Relaxed point defects in SnZr3O8 (P2)

Each is one defect in a periodic cell, named by the atoms that it adds and removes. Nearby atoms may have rearranged, and its site needn't be the most stable one. Unless it was free, the lattice is the bulk crystal's, which may come from another functional.

One Sn vacancy (O64Sn7Zr24, charge -4), loosely relaxed in r2SCAN:
95
Lattice="0 11.4081 0 -9.9135 5.7041 0.0554 -0.0983 5.7041 10.4426" pbc="T T T"
Sn -4.912 6.732 0.036
Zr -2.401 9.771 0.043
Zr -7.456 9.566 0.064
O -3.58 7.998 0.876
O -3.93 10.841 0.916
O -8.707 11.003 0.913
O -3.619 13.664 0.877
O -3.796 5.181 0.971
O -8.638 13.817 0.957
O -8.551 16.676 1.217
O -8.696 8.413 1.253
O -1.441 3.427 1.729
O -1.064 6.274 1.669
O -6.023 6.375 1.73
O -6.3 9.143 1.74
O -1.337 9.085 1.681
O -6.083 12.056 1.732
O -6.352 14.902 1.703
O -1.368 11.759 1.755
Zr -9.777 10.186 2.494
Zr -4.976 4.633 2.631
Zr -7.557 7.446 2.596
Zr -2.474 7.42 2.551
Zr -4.994 10.338 2.645
Zr -2.455 13.13 2.593
Zr -7.477 13.26 2.626
Zr -9.922 16.139 2.571
O -3.592 9.121 3.456
O -8.782 11.965 3.51
O -3.617 14.846 3.535
O -3.844 6.288 3.585
O -3.88 12.005 3.578
O -8.573 14.845 3.594
O -8.552 9.109 3.68
O -8.854 17.714 3.703
O -1.09 5.028 4.179
O -6.331 7.934 4.342
O -1.376 7.889 4.274
O -6.327 13.672 4.344
O -6.123 16.514 4.328
O -6.11 10.804 4.357
O -1.123 10.762 4.361
O -1.383 13.588 4.353
Sn -5.004 6.684 5.246
Zr -2.537 9.549 5.176
Sn -9.931 12.32 5.172
Sn -5.005 12.414 5.246
Zr -2.47 15.308 5.196
Zr -7.473 9.545 5.319
Sn -0.079 12.322 5.323
Zr -7.539 15.307 5.299
O -3.678 7.934 6.148
O -8.883 10.762 6.133
O -3.9 10.804 6.137
O -8.626 13.588 6.142
O -3.682 13.671 6.148
O -3.885 16.514 6.166
O -8.631 19.297 6.224
O -8.919 16.436 6.315
O -1.154 6.305 6.794
O -1.458 9.111 6.816
O -6.129 12.008 6.915
O -1.436 14.846 6.901
O -6.164 17.698 6.906
O -6.415 9.121 7.04
O -1.226 11.965 6.985
O -6.391 14.847 6.961
Zr -0.086 4.73 7.924
Zr -2.454 7.447 7.895
Zr -5.016 10.34 7.851
Zr -7.551 13.131 7.902
Zr -2.532 13.262 7.866
Zr -5.032 16.043 7.862
Zr -7.53 18.829 7.947
Zr -0.231 10.187 7.999
O -8.644 11.762 8.739
O -3.708 9.145 8.752
O -3.926 12.058 8.762
O -8.568 14.836 8.767
O -3.657 14.902 8.791
O -8.944 17.683 8.825
O -3.985 17.783 8.765
O -8.668 20.495 8.815
O -1.315 8.405 9.244
O -1.453 16.669 9.282
O -1.373 13.814 9.537
O -6.214 16.594 9.519
O -6.083 10.845 9.576
O -1.298 10.998 9.583
O -6.389 13.666 9.619
O -6.426 19.408 9.621
Zr -2.553 9.563 10.429
Sn -5.096 18.14 10.459
Sn -10.011 18.226 10.496
Zr -7.607 21.181 10.454
